Relaxed structures: amorphous SiO2/HfO2 with an oxide layer of 75% In and 25% Sc

Each slab has the added oxide between SiO2 below and HfO2 above. Learned potentials melted, quenched and relaxed it. DFT then relaxed only its middle, for up to 12 steps.

A slab (Hf24In6O108Sc2Si24), relaxed in r2SCAN:
164
Lattice="10.5 0 0 0 10.5 0 0 0 29" pbc="T T F"
O 6.726 3.791 5.199
O 4.233 2.712 5.269
O 1.91 1.123 5.658
O 9.252 4.657 5.695
Si 5.255 3.833 5.884
O 4.84 5.424 5.862
O 0.233 6.815 6.012
O 0.331 9.541 6.034
Si 3.357 1.663 6.185
Si 7.985 3.82 6.227
O 4.16 0.255 6.413
O 8.288 2.269 6.545
O 8.543 8.26 6.487
Si 10.164 8.204 6.647
Si 10.364 5.351 6.65
Si 1.011 0.326 6.76
O 1.026 4.237 6.793
O 6.202 9.382 6.886
O 4.175 7.852 7.019
Si 4.406 6.244 7.228
Si 4.647 9.438 7.266
O 10.489 1.35 7.465
O 2.946 2.609 7.466
O 5.408 3.419 7.48
Si 7.622 9.087 7.54
O 7.623 4.59 7.617
O 3.037 5.492 7.619
Si 8.918 1.454 7.783
Si 2.288 4.052 7.794
O 8.337 10.475 7.877
O 1.908 10.267 7.984
O 9.9 5.67 8.182
O 10.433 8.205 8.261
O 5.475 5.844 8.437
Si 6.268 4.406 8.47
O 4.267 9.809 8.807
O 7.386 8.302 8.925
O 8.599 2.178 9.181
Si 10.288 6.881 9.188
O 1.729 3.796 9.279
Si 2.782 10.348 9.336
O 6.51 3.629 9.868
O 2.621 1.328 10.039
O 1.241 6.79 9.964
Si 7.483 2.393 10.34
O 9.252 7.136 10.382
Si 7.795 7.907 10.429
O 2.19 9.303 10.405
Si 1.924 2.75 10.492
O 6.667 1.035 10.696
Si 1.988 7.786 11.019
O 0.482 2.502 11.211
O 8.011 9.326 11.199
O 6.997 6.8 11.272
O 3.532 7.327 11.39
O 5.464 9.18 11.438
O 2.836 3.599 11.514
O 8.313 2.834 11.643
Si 6.718 10.212 11.65
Si 9.825 3.143 12.175
Si 4.506 8.208 12.333
O 9.955 4.73 12.366
O 1.185 7.983 12.391
In 8.453 6.048 12.544
O 4.662 2.112 12.643
O 4.901 4.829 12.648
Si 3.908 3.538 12.698
O 6.816 0.018 13.238
O 3.807 9.23 13.386
O 5.334 7.259 13.45
In 1.781 9.586 13.525
O 9.872 2.303 13.582
Si 5.554 5.655 13.879
O 8.466 7.633 13.911
O 7.148 5.4 14.147
O 10.341 9.786 14.094
O 3.23 3.464 14.203
O 2.349 0.885 14.432
Hf 4.369 1.567 14.541
In 8.283 1.183 14.585
O 6.555 2.339 14.715
Si 9.313 8.754 14.736
In 6.213 9.065 14.771
In 0.86 2.188 15.088
O 4.949 5.084 15.27
O 8.141 9.707 15.377
O 5.105 0.081 15.637
O 9.883 7.756 15.908
O 1.365 3.963 16.04
Sc 8.085 6.438 16.023
O 9.767 1.306 16.116
In 6.821 3.789 16.093
O 8.931 4.51 16.141
O 6.29 7.53 16.113
O 4.125 2.405 16.418
Hf 3.353 4.313 16.351
O 6.727 5.456 17.408
O 3.796 6.172 17.405
O 6.546 2.212 17.529
Hf 5.058 0.699 17.63
Hf 10.358 4.378 17.594
O 1.158 5.993 17.637
O 1.236 9.482 17.608
O 3.939 9.327 17.666
O 6.385 9.61 17.737
Hf 0.104 7.789 17.839
Hf 5.102 7.708 17.853
Sc 10.281 0.523 17.964
O 0.603 2.453 17.971
O 9.114 6.364 18.064
O 3.197 3.974 18.404
O 9.24 9.1 18.398
O 3.469 0.964 18.893
O 8.791 3.944 18.928
Hf 2.534 5.944 19.139
O 8.707 0.91 19.152
Hf 7.563 5.661 19.19
Hf 2.54 9.483 19.164
Hf 2.101 2.474 19.267
Hf 7.446 2.468 19.276
Hf 7.575 9.661 19.254
O 3.685 7.643 19.488
O 6.567 7.583 19.464
O 1.129 7.695 19.647
O 1.09 0.592 19.725
O 6.173 0.747 19.71
O 1.085 4.322 19.736
O 6.31 4.163 19.782
O 2.248 2.444 21.356
O 7.498 2.447 21.355
O 2.246 5.935 21.357
O 7.497 5.937 21.357
O 2.244 9.436 21.353
O 7.494 9.441 21.352
O 10.219 2.439 21.55
O 4.966 9.433 21.55
O 10.217 9.439 21.544
O 4.97 2.437 21.556
O 4.968 5.935 21.556
O 10.218 5.938 21.553
Hf 0.832 0.689 21.836
Hf 6.079 0.685 21.837
Hf 0.835 4.188 21.84
Hf 6.085 4.187 21.843
Hf 0.831 7.687 21.836
Hf 6.08 7.685 21.839
Hf 3.496 2.434 22.943
Hf 8.746 2.437 22.94
Hf 3.494 5.932 22.945
Hf 8.746 5.938 22.942
Hf 3.493 9.431 22.94
Hf 8.745 9.437 22.936
O 2.198 0.689 23.309
O 7.449 0.691 23.309
O 2.201 4.187 23.318
O 7.452 4.19 23.319
O 2.197 7.684 23.312
O 7.45 7.692 23.311
O 4.638 0.679 23.363
O 9.89 0.685 23.361
O 4.644 4.183 23.369
O 9.893 4.186 23.363
O 4.639 7.685 23.367
O 9.89 7.691 23.361

A slab (Hf24In6O108Sc2Si24), relaxed in r2SCAN:
164
Lattice="10.5 0 0 0 10.5 0 0 0 29" pbc="T T F"
O 7.251 0.693 5.298
O 0.292 7.362 5.329
O 4.544 0.043 5.382
O 9.718 9.804 5.414
O 3.735 7.748 5.523
O 1.915 9.595 5.454
O 0.119 4.393 5.747
O 5.562 2.706 5.772
Si 5.759 1.071 5.935
Si 0.486 8.895 5.899
Si 3.477 9.357 5.904
Si 8.717 0.44 6.03
O 9.642 1.796 6.029
O 4.323 5.068 6.029
Si 0.344 5.976 6.226
Si 3.5 6.407 6.485
Si 5.507 4.121 6.644
Si 10.071 3.192 6.741
O 1.92 6.02 6.703
O 6.832 5.11 6.776
O 9.479 6.137 7.155
O 5.866 0.78 7.532
O 8.721 3.647 7.506
O 0.529 8.757 7.533
O 3.595 9.379 7.533
O 8.28 10.356 7.502
Si 8.234 5.179 7.643
O 4.152 6.838 7.912
O 6.113 8.684 7.918
O 0.654 3.058 7.957
O 5.189 3.599 8.152
Si 6.819 10.139 8.185
Si 4.563 8.34 8.337
O 0.574 0.648 8.529
Si 0.458 9.596 8.905
Si 0.506 2.086 9.246
O 8.082 5.529 9.203
Si 5.598 3.741 9.709
O 9.6 9.163 9.744
O 1.705 9.228 9.842
O 7.151 10.217 9.764
O 9.544 2.083 9.945
O 4.28 8.671 9.899
O 7.021 3.04 10.111
O 5.718 5.33 10.12
O 1.722 2.382 10.277
O 7.315 7.696 10.284
O 4.387 2.945 10.392
Si 7.143 6.094 10.399
Si 8.131 9.092 10.452
Si 3.061 9.424 10.684
O 3.428 0.501 10.897
Si 8.35 2.562 10.924
Si 3.164 2.096 10.985
O 9.079 3.732 11.776
O 7.524 5.751 11.927
O 7.854 1.452 11.99
O 8.238 9.388 12.036
O 2.822 8.721 12.091
O 3.144 2.64 12.515
Si 8.424 4.759 12.839
Si 8.147 0.21 12.976
O 4.602 5.03 13.227
O 9.597 5.665 13.545
Si 3.879 3.644 13.59
Si 2.482 8.387 13.642
O 9.611 0.441 13.668
O 2.155 6.811 13.786
O 7.602 3.982 13.993
O 7.009 0.052 14.143
O 1.271 9.383 14.093
In 4.785 6.809 14.349
O 4.987 2.781 14.426
O 3.882 8.635 14.443
In 1.033 5.233 14.457
O 2.631 3.86 14.635
O 6.821 7.373 14.712
Si 10.423 9.994 14.738
O 0.156 3.374 15.132
O 9.373 8.822 15.143
Sc 5.517 1.026 15.287
In 8.771 6.668 15.252
In 1.804 2.138 15.564
In 8.733 3.269 15.719
Sc 5.887 4.216 15.709
In 7.365 9.02 15.825
O 0.375 0.528 15.933
O 3.61 1.065 16.027
O 4.423 5.63 16.012
O 0.116 6.181 16.062
O 6.935 2.234 16.178
O 7.596 5.138 16.244
O 6.11 10.176 16.901
O 8.329 7.633 17.385
O 9.123 2.264 17.644
O 1.848 2.102 17.708
O 5.62 4.507 17.845
O 2.087 4.73 17.797
O 2.21 7.252 17.77
O 8.949 10.195 17.809
O 5.56 7.229 17.861
Hf 7.338 1.049 18.008
Hf 0.506 6.015 17.997
Hf 3.844 6.017 18.018
O 1.927 10.057 17.998
Hf 3.542 0.887 18.097
O 5.393 1.71 18.14
Hf 0.204 0.771 18.15
O 9.146 5.066 18.155
Hf 7.236 5.996 18.182
O 0.14 7.593 19.227
Hf 2.045 8.582 19.323
Hf 8.893 8.714 19.254
Hf 5.462 3.29 19.442
Hf 1.96 3.448 19.377
Hf 9.08 3.508 19.407
Hf 5.542 8.55 19.427
O 3.573 2.249 19.633
O 0.234 2.259 19.614
O 7.366 2.331 19.559
O 3.801 7.471 19.65
O 3.944 9.993 19.612
O 7.316 7.477 19.725
O 7.131 10.059 19.659
O 0.405 4.825 19.848
O 3.82 4.779 19.76
O 0.142 10.046 19.813
O 7.215 4.785 19.856
O 2.017 3.655 21.479
O 5.516 3.653 21.477
O 9.014 3.656 21.48
O 2.018 8.906 21.476
O 5.515 8.902 21.478
O 9.014 8.905 21.475
O 2.017 0.932 21.672
O 5.516 0.929 21.672
O 9.015 0.931 21.671
O 2.015 6.181 21.67
O 5.516 6.178 21.672
O 9.015 6.18 21.671
Hf 0.265 5.066 21.963
Hf 3.764 5.064 21.96
Hf 7.264 5.064 21.963
Hf 0.265 10.318 21.959
Hf 3.765 10.315 21.963
Hf 7.265 10.315 21.962
Hf 2.017 2.401 23.063
Hf 5.516 2.4 23.061
Hf 9.016 2.4 23.062
Hf 5.516 7.648 23.061
Hf 2.017 7.651 23.059
Hf 9.016 7.651 23.059
O 0.265 3.694 23.436
O 3.766 3.692 23.434
O 7.263 3.691 23.435
O 0.265 8.944 23.428
O 3.765 8.941 23.435
O 7.266 8.942 23.434
O 0.266 1.252 23.487
O 3.766 1.251 23.489
O 7.266 1.251 23.488
O 0.266 6.503 23.487
O 3.765 6.5 23.485
O 7.266 6.501 23.488

A slab (Hf24In6O108Sc2Si24), relaxed in r2SCAN:
164
Lattice="10.5 0 0 0 10.5 0 0 0 29" pbc="T T F"
O 6.674 5.241 5.299
O 9.338 4.465 5.439
O 5.724 2.921 5.543
O 8.583 6.984 5.528
O 5.652 0.36 5.672
O 0.932 2.723 5.815
O 3.814 4.537 5.754
O 0.122 8.522 5.77
O 7.84 9.416 5.766
Si 8.158 5.497 5.928
O 5.369 8.294 5.919
O 1.144 0.239 6.013
Si 5.435 4.437 5.997
O 3.397 1.702 6.106
O 3.029 6.829 6.135
Si 9.041 8.372 6.184
Si 5.002 1.686 6.289
Si 6.322 9.556 6.332
Si 0.051 3.935 6.393
Si 1.845 1.586 6.516
O 1.177 5.092 6.615
Si 1.333 9.261 6.617
Si 2.759 5.348 6.716
O 2.973 9.179 6.66
Si 4.019 7.942 6.75
O 5.596 4.886 7.56
O 8.157 5.403 7.556
O 5.412 1.902 7.834
O 9.838 3.473 7.788
O 8.956 8.503 7.806
O 6.14 9.698 7.95
O 1.737 1.59 8.135
O 4.577 7.365 8.187
O 0.969 8.95 8.174
O 3.217 5.222 8.299
Si 8.679 4.283 8.606
Si 4.744 5.787 8.613
Si 9.995 9.21 8.819
O 9.903 0.354 8.868
O 7.448 3.324 9.064
Si 6.268 2.174 9.21
Si 0.739 1.217 9.373
Si 5.878 9.833 9.526
O 9.403 5.197 9.725
O 6.776 0.706 9.789
O 4.325 10.226 9.846
O 5.304 5.884 10.093
O 0.239 2.521 10.215
O 1.692 0.295 10.338
O 9.773 8.576 10.263
O 5.287 2.73 10.386
O 6.258 8.479 10.366
Si 3.151 10.439 10.95
Si 6.104 6.981 11.035
Si 8.989 5.589 11.233
O 7.534 6.229 11.189
Si 10.26 2.886 11.737
O 3.552 1.285 11.844
Si 4.992 2.155 11.886
Si 9.773 8.393 11.882
O 3.117 9.133 11.876
O 9.236 4.164 11.966
O 9.878 6.703 12.043
O 9.554 1.611 12.347
O 6.204 1.345 12.512
O 1.12 3.438 12.518
O 5.434 6.937 12.48
O 0.656 8.886 12.517
O 8.523 9.139 12.55
O 4.357 3.374 12.801
Sc 8.021 0.569 12.939
O 2.294 6.781 12.858
Si 2.148 8.398 12.985
In 5.164 5.187 13.474
In 1.122 5.344 13.582
Hf 2.571 2.533 13.802
O 2.362 8.979 14.45
O 6.602 4.291 14.62
O 3.292 0.988 14.661
O 2.707 4.288 14.754
O 8.541 0.805 14.855
O 0.89 1.949 14.896
O 10.016 5.061 14.88
O 4.618 6.21 15.169
O 10.149 8.669 15.302
Sc 1.469 10.411 15.489
O 5.953 1.878 15.708
In 9.786 2.967 15.684
O 6.358 9.346 15.726
In 4.781 0.248 15.932
Si 6.411 3.378 15.934
Hf 10.137 6.833 15.974
O 1.555 6.378 16.124
Hf 8.575 9.8 16.085
In 5.978 7.359 16.158
Hf 3.246 5.446 16.476
O 7.95 3.396 16.631
O 8.158 7.58 16.602
O 10.361 0.132 16.936
O 2.822 10.398 16.943
O 5.352 4.06 17.035
O 3.969 7.092 17.459
O 10.374 3.561 17.73
O 2.896 3.855 17.871
O 10.13 6.931 17.967
O 8.098 10.422 17.999
O 5.063 0.151 18.117
O 6.464 6.365 18.059
In 8.361 3.478 18.722
Hf 8.154 7.232 18.713
Hf 3.005 0.083 18.864
Hf 10.201 0.14 18.926
Hf 4.815 3.512 18.934
Hf 1.306 3.541 19.049
O 1.344 1.422 19.066
O 6.54 2.384 19.088
O 1.377 9.271 19.064
Hf 6.592 0.218 19.25
Hf 4.99 7.239 19.153
Hf 0.852 7.362 19.429
O 6.652 8.583 19.367
O 1.476 5.51 19.491
O 3.803 1.924 19.638
O 8.613 5.409 19.589
O 9.147 1.761 19.66
O 4.337 5.348 19.665
O 9.402 8.717 19.655
O 3.835 8.841 19.693
O 5.241 0.102 21.257
O 10.492 0.111 21.262
O 5.235 3.605 21.252
O 10.486 3.619 21.259
O 5.242 7.1 21.26
O 10.494 7.125 21.269
O 2.706 3.608 21.445
O 2.711 0.109 21.454
O 7.961 0.109 21.457
O 7.958 3.615 21.452
O 2.712 7.111 21.457
O 7.964 7.113 21.464
Hf 3.822 1.859 21.734
Hf 9.071 1.864 21.738
Hf 3.826 5.358 21.735
Hf 9.076 5.363 21.748
Hf 3.827 8.859 21.741
Hf 9.08 8.864 21.753
Hf 1.238 0.112 22.846
Hf 6.487 0.107 22.845
Hf 1.238 3.612 22.842
Hf 6.484 3.608 22.84
Hf 6.489 7.106 22.848
Hf 1.244 7.113 22.852
O 5.187 1.858 23.211
O 10.438 1.871 23.212
O 5.191 5.351 23.214
O 10.445 5.367 23.222
O 5.192 8.855 23.218
O 10.444 8.871 23.233
O 2.381 1.863 23.264
O 7.629 1.86 23.264
O 2.388 5.358 23.263
O 7.634 5.356 23.273
O 2.387 8.864 23.269
O 7.633 8.86 23.275

A slab (Hf24In6O108Sc2Si24), relaxed in r2SCAN:
164
Lattice="10.5 0 0 0 10.5 0 0 0 29" pbc="T T F"
O 9.456 5.36 5.256
O 6.75 5.894 5.277
O 4.896 7.964 5.252
O 4.37 0.25 5.552
O 1.628 4.806 5.638
O 0.571 7.324 5.552
O 4.18 5.397 5.71
O 2.514 9.02 5.654
Si 5.356 6.507 5.871
O 6.089 2.103 6.019
O 3.513 2.834 5.997
Si 0.357 5.767 5.991
Si 4.083 9.208 5.976
O 0.042 10.028 6.006
Si 8.049 5.33 6.083
Si 1.043 8.726 6.213
Si 3.06 4.377 6.311
Si 4.574 1.642 6.37
O 7.927 3.803 6.591
O 8.487 1.21 6.788
Si 7.349 2.369 6.999
Si 9.803 0.37 7.21
O 8.207 6.273 7.403
O 5.62 6.753 7.454
O 0.142 5.611 7.612
O 4.476 9.098 7.557
O 1.114 8.47 7.805
O 0.369 1.413 7.915
O 2.906 4.525 7.934
O 4.504 1.344 7.975
O 9.441 9.755 8.339
Si 4.758 7.742 8.391
O 6.78 2.412 8.536
Si 9.351 6.058 8.517
O 3.315 7.041 8.557
Si 0.017 8.71 8.963
Si 3.437 5.478 9.141
Si 5.409 1.831 9.199
O 9.577 7.469 9.217
Si 0.606 1.894 9.42
O 1.95 2.71 9.411
O 5.022 5.454 9.642
O 8.974 5.146 9.8
O 5.349 8.335 9.815
O 5.811 0.49 10.01
O 4.435 2.775 10.065
O 9.809 2.452 10.157
O 0.913 8.725 10.344
O 1.003 0.652 10.453
O 2.73 4.825 10.455
Si 2.942 3.179 10.595
Si 5.033 9.722 10.606
O 3.412 9.919 10.6
Si 1.853 9.886 10.999
Si 5.738 5.244 11.091
O 6.351 3.744 11.299
Si 8.609 5.686 11.324
O 7.033 6.208 11.252
In 9.861 1.49 11.925
O 9.584 6.777 11.89
O 2.651 2.505 12.003
O 5.582 9.809 12.167
O 4.637 5.414 12.273
O 9.167 9.992 12.315
O 8.597 4.388 12.364
O 7.835 1.871 12.523
Si 7.322 3.407 12.545
O 1.645 9.803 12.593
In 10.405 8.364 12.78
O 2.234 6.541 13.197
O 4.509 7.747 13.22
Sc 7.591 0.022 13.344
Si 3.837 6.29 13.358
In 2.521 1.244 13.622
Si 5.054 9.168 13.614
O 0.371 1.746 13.662
O 6.455 3.603 13.908
O 3.953 10.123 14.32
O 6.495 9.094 14.365
O 3.977 2.607 14.653
O 10.497 7.641 14.682
O 6.303 1.2 14.936
Si 5.611 2.652 14.91
O 3.926 5.814 14.906
O 8.736 0.006 15.117
Hf 1.594 6.641 15.106
Hf 10.297 1.186 15.506
O 1.815 0.728 15.582
O 1.495 4.887 15.956
In 3.372 4.156 16.058
O 9.423 2.808 16.176
In 6.919 10.124 16.209
Sc 3.224 10.054 16.329
O 5.586 3.38 16.392
O 2.318 8.097 16.397
O 5.156 9.073 16.797
O 10.335 0.866 17.619
O 4.268 0.891 17.748
O 3.894 6.4 17.933
O 0.225 6.529 17.912
O 7.968 9.55 18.019
O 7.242 1.695 18.068
Hf 9.245 2.575 18.07
O 7.149 6.852 18.106
Hf 5.302 2.548 18.2
O 3.538 3.686 18.201
In 9.068 7.795 18.238
O 2.15 9.967 18.206
Hf 5.325 7.835 18.322
Hf 1.91 7.855 18.333
O 8.633 4.361 18.81
O 0.426 3.363 18.96
O 0.185 8.788 19.197
Hf 0.527 0.237 19.368
O 3.553 8.426 19.378
Hf 7.242 0.249 19.534
O 5.739 4.1 19.455
Hf 0.117 5.19 19.466
Hf 3.875 5.194 19.483
Hf 3.818 10.435 19.525
Hf 7.226 5.466 19.601
O 5.767 9.391 19.564
O 1.996 6.141 19.892
O 9.118 1.132 19.977
O 5.493 1.358 20.033
O 2.186 1.109 20.117
O 5.46 6.529 20.087
O 9.022 6.532 20.095
O 0.311 0.021 21.695
O 3.821 0.021 21.697
O 7.311 0.019 21.7
O 0.311 5.271 21.696
O 3.818 5.272 21.698
O 7.311 5.269 21.699
O 0.31 2.545 21.888
O 3.813 2.546 21.89
O 7.31 2.544 21.896
O 0.312 7.796 21.887
O 3.815 7.796 21.891
O 7.313 7.795 21.893
Hf 2.062 1.432 22.179
Hf 5.561 1.429 22.184
Hf 9.06 1.43 22.182
Hf 2.063 6.682 22.179
Hf 5.564 6.679 22.183
Hf 9.062 6.681 22.181
Hf 0.312 4.016 23.277
Hf 3.813 4.016 23.28
Hf 7.311 4.015 23.283
Hf 0.314 9.266 23.278
Hf 3.816 9.266 23.28
Hf 7.314 9.265 23.282
O 2.064 0.058 23.648
O 2.061 5.308 23.649
O 5.563 0.056 23.658
O 9.062 0.058 23.655
O 2.06 2.868 23.703
O 5.559 2.865 23.71
O 9.063 2.867 23.707
O 5.562 5.306 23.656
O 9.06 5.308 23.654
O 2.063 8.118 23.705
O 5.564 8.115 23.709
O 9.065 8.117 23.705

A slab (Hf24In6O108Sc2Si24), relaxed in r2SCAN:
164
Lattice="10.5 0 0 0 10.5 0 0 0 29" pbc="T T F"
O 3.771 7.743 5.296
O 9.585 5.311 5.4
O 9.465 2.635 5.523
O 9.933 0.17 5.574
O 1.26 6.575 5.573
O 5.697 9.625 5.577
O 1.648 9.165 5.674
O 7.476 1.032 5.937
Si 2.315 7.725 5.992
O 9.752 8.157 5.953
Si 10.224 6.617 6.138
O 6.062 6.858 6.067
Si 5.131 8.196 6.083
Si 9.016 1.282 6.291
O 4.958 1.707 6.274
Si 9.757 3.975 6.328
Si 0.182 9.459 6.29
Si 6.038 0.501 6.4
O 5.662 4.224 6.642
O 0.708 3.971 7.045
Si 4.71 3.021 7.212
O 3.136 3.356 7.239
Si 5.891 5.716 7.242
O 8.655 4.036 7.516
O 2.402 7.455 7.603
O 9.818 6.382 7.709
O 4.741 8.423 7.654
O 9.345 1.273 7.911
O 0.458 9.829 7.866
O 6.136 0.165 7.959
Si 1.774 3.389 8.11
O 4.539 5.926 8.133
O 7.151 5.95 8.23
Si 8.667 5.42 8.35
Si 3.788 7.325 8.409
O 1.317 1.88 8.541
Si 0.189 0.711 8.7
O 5.104 2.772 8.756
O 1.851 4.283 9.426
O 8.046 9.567 9.374
Si 6.687 10.463 9.441
O 9.147 5.37 9.879
O 3.768 7.831 9.947
O 6.901 1.421 10.134
O 10.261 0.143 10.209
Si 5.79 2.617 10.203
O 10.039 7.914 10.293
O 5.566 9.725 10.32
Si 9.23 9.331 10.467
O 6.425 3.99 10.724
Si 9.94 6.383 10.862
Si 2.085 4.72 10.97
Si 4.657 8.636 11.05
O 4.524 2.119 11.124
O 3.438 5.521 11.117
O 0.832 5.711 11.332
In 5.342 5.405 11.702
O 5.725 7.598 11.808
O 2.206 3.334 11.904
O 8.421 9.198 11.883
O 9.634 3.28 12.048
O 3.65 9.384 12.09
O 8.934 6.432 12.152
Si 3.65 2.657 12.362
In 10.256 1.688 12.939
Hf 7.593 7.708 12.955
O 4.543 3.794 13.101
O 3.263 1.35 13.279
In 8.619 4.521 13.27
O 6.792 5.659 13.265
O 0.341 10.336 13.284
Si 3.757 10.265 13.466
O 5.297 10.17 13.954
O 9.385 8.107 14.199
O 7.262 3.163 14.311
Si 9.893 9.657 14.409
O 8.617 0.124 14.61
O 2.838 9.67 14.668
Hf 5.634 4.428 14.766
O 9.834 5.465 14.802
O 4.31 5.992 14.927
O 6.863 7.822 14.921
O 9.779 2.486 14.961
Hf 7.901 1.761 15.53
O 2.279 4.399 15.514
O 1.948 7.082 15.748
O 4.929 2.961 15.785
O 0.258 9.331 15.786
In 5.523 9.321 15.781
Sc 0.312 3.973 15.854
Si 3.041 5.838 15.88
Hf 10.348 7.107 15.883
O 6.822 5.379 16.158
Si 7.124 6.924 16.272
Sc 3.143 2.619 16.382
O 6.677 0.326 16.509
Hf 2.246 9.276 16.506
O 3.241 0.624 16.927
O 3.98 8.391 16.896
O 8.602 7.142 16.989
O 1.077 2.605 17.171
O 0.307 5.516 17.2
O 3.605 5.636 17.442
O 6.346 7.814 17.413
O 7.943 2.342 17.492
O 0.734 8.059 17.965
O 3.882 2.859 18.253
In 7.248 0.373 18.481
Hf 3.873 0.864 18.832
Hf 4.248 8.127 18.914
O 8.607 9.394 18.883
O 2.614 9.582 18.886
Hf 0.76 6.165 18.966
Hf 7.749 7.657 19.007
O 5.285 9.848 18.956
Hf 0.561 2.799 19.066
Hf 3.935 4.622 19.119
Hf 7.503 3.396 19.161
O 9.44 4.012 19.206
O 5.983 4.572 19.154
O 1.847 4.413 19.326
In 0.371 9.697 19.371
O 9.796 1.177 19.552
O 6.11 1.739 19.574
O 2.674 6.813 19.625
O 2.178 1.512 19.694
O 9.42 6.763 19.655
O 5.861 7.115 19.705
O 0.661 2.936 21.25
O 4.167 2.935 21.244
O 7.666 2.936 21.247
O 0.666 8.186 21.26
O 4.168 8.187 21.26
O 7.67 8.189 21.261
O 0.666 0.409 21.447
O 4.166 0.407 21.447
O 0.668 5.66 21.448
O 4.168 5.661 21.443
O 7.667 5.663 21.448
O 7.666 0.408 21.454
Hf 2.416 1.525 21.73
Hf 5.916 1.523 21.732
Hf 9.415 1.526 21.736
Hf 2.418 6.777 21.741
Hf 5.917 6.778 21.74
Hf 9.418 6.779 21.742
Hf 0.666 4.189 22.834
Hf 4.166 4.188 22.828
Hf 7.665 4.187 22.832
Hf 0.666 9.443 22.843
Hf 4.166 9.442 22.843
Hf 7.666 9.44 22.847
O 2.417 2.896 23.199
O 5.915 2.894 23.201
O 9.413 2.896 23.207
O 2.416 8.148 23.214
O 5.918 8.146 23.216
O 9.419 8.148 23.217
O 2.416 0.092 23.265
O 5.913 0.089 23.268
O 9.417 0.091 23.268
O 2.418 5.336 23.262
O 5.914 5.335 23.261
O 9.416 5.336 23.262

A slab (Hf24In6O108Sc2Si24), relaxed in r2SCAN:
164
Lattice="10.5 0 0 0 10.5 0 0 0 29" pbc="T T F"
O 0.125 0.099 5.217
O 0.422 7.996 5.274
O 2.744 9.601 5.424
O 8.546 9.056 5.521
O 8.246 1.367 5.641
Si 1.164 9.407 5.683
O 7.656 3.997 5.826
O 8.871 6.288 5.784
Si 9.131 0.048 5.924
Si 9.46 7.758 6.004
O 4.395 0.877 6.374
O 6.388 6.367 6.361
O 4.925 8.612 6.439
Si 7.792 2.586 6.631
Si 7.702 5.45 6.56
Si 3.871 9.848 6.609
O 3.899 6.18 7.081
Si 5.206 7.167 7.122
O 3.931 3.467 7.185
O 6.352 2.299 7.285
O 1.158 9.436 7.294
Si 4.771 2.083 7.417
O 9.624 7.905 7.64
O 9.299 10.493 7.553
O 8.867 2.793 7.842
Si 3.706 4.853 8.017
Si 10.282 9.322 8.101
O 7.91 5.144 8.166
O 3.472 9.816 8.196
O 2.251 5.004 8.716
O 5.641 7.363 8.687
O 4.45 1.598 8.93
Si 8.786 3.986 8.953
O 1.735 0.985 9.242
O 4.828 4.975 9.223
Si 3.308 0.487 9.322
O 10.28 4.397 9.36
O 0.099 9.511 9.678
Si 1.268 4.647 9.936
Si 5.507 6.313 9.905
Si 0.425 0.549 10.142
O 9.495 1.286 10.154
O 7.905 3.653 10.29
O 6.99 6.093 10.513
O 1.847 3.339 10.744
O 3.667 0.105 10.849
O 1.185 5.962 10.876
O 4.541 6.86 11.115
Si 7.409 4.781 11.381
In 7.995 1.061 11.504
O 6.151 0.178 11.706
O 1.011 0.856 11.67
Si 4.675 0.725 12.002
O 4.613 2.354 11.97
Si 1.287 2.464 11.998
O 10.353 3.151 12.237
O 6.053 4.532 12.166
O 0.129 8.036 12.244
Si 0.965 6.689 12.3
O 8.618 5.164 12.383
Si 3.978 6.372 12.544
O 3.641 4.786 12.577
O 7.565 2.568 12.808
Si 4.849 3.695 12.829
O 2.486 7.06 12.888
Si 9.818 4.377 13.124
O 2.2 2.47 13.334
O 0.445 5.532 13.345
O 8.979 0.24 13.422
O 3.858 0.372 13.433
In 0.167 9.586 13.539
O 4.703 6.87 13.899
Si 2.665 1.185 14.249
O 5.077 3.54 14.408
Hf 7.917 1.659 14.451
O 9.442 3.631 14.51
O 1.4 0.285 14.586
O 6.261 0.829 14.745
O 0.872 8.136 15.032
Sc 2.786 7.195 15.08
O 3.29 1.641 15.715
O 9.253 6.627 15.828
In 5.593 7.306 15.779
O 3.838 8.671 15.815
In 8.557 4.697 15.941
In 4.894 10.49 15.93
Sc 5.007 4.186 16.214
Si 0.157 7.254 16.195
O 6.622 9.022 16.249
O 7.745 2.614 16.299
O 6.664 5.526 16.259
O 3.834 5.804 16.317
O 1.298 6.082 16.381
O 0.268 8.151 17.599
In 2.33 1.989 17.685
O 5.976 0.664 17.819
O 3.616 3.719 17.81
O 3.45 0.151 17.947
O 8.712 4.288 18.026
Hf 2.317 5.404 17.998
O 5.759 7.256 18.003
O 8.492 0.304 18.054
O 6.135 3.862 18.08
Hf 7.172 9.171 18.134
Hf 7.402 2.124 18.203
O 8.285 7.443 18.229
O 0.885 0.594 18.312
O 1.069 3.603 18.315
O 2.905 7.422 18.299
Hf 1.989 9.241 18.447
Hf 7.129 5.741 18.474
O 0.604 5.897 19.244
Hf 4.736 0.464 19.548
Hf 10.029 4.155 19.5
Hf 9.854 7.494 19.509
Hf 9.846 0.283 19.55
Hf 4.752 3.78 19.614
Hf 4.522 7.393 19.562
O 5.788 9.188 19.616
O 8.975 2.226 19.806
O 6.019 2.113 19.872
O 3.328 5.492 19.898
O 5.815 5.642 19.946
O 0.615 9.104 19.907
O 3.392 2.131 19.97
O 8.575 9.198 20.035
O 8.631 5.707 20.073
O 3.313 9.217 20.055
O 4.519 0.416 21.671
O 9.772 0.417 21.683
O 4.519 3.923 21.676
O 9.771 3.919 21.684
O 4.519 7.415 21.673
O 9.772 7.414 21.683
O 1.992 0.416 21.869
O 7.244 0.417 21.873
O 1.99 3.919 21.863
O 7.245 3.918 21.873
O 1.989 7.413 21.869
O 7.243 7.417 21.875
Hf 3.109 2.168 22.151
Hf 8.362 2.167 22.163
Hf 3.11 5.667 22.156
Hf 8.361 5.669 22.167
Hf 3.107 9.165 22.153
Hf 8.36 9.167 22.165
Hf 0.527 0.415 23.264
Hf 5.77 0.416 23.257
Hf 0.527 3.916 23.265
Hf 5.773 3.917 23.261
Hf 0.525 7.414 23.267
Hf 5.769 7.416 23.261
O 4.477 2.168 23.625
O 9.731 2.167 23.638
O 4.475 5.676 23.634
O 9.729 5.673 23.643
O 4.476 9.168 23.626
O 9.732 9.168 23.636
O 1.674 2.169 23.68
O 6.918 2.167 23.685
O 1.674 5.662 23.687
O 6.917 5.665 23.689
O 1.675 9.164 23.686
O 6.918 9.167 23.689
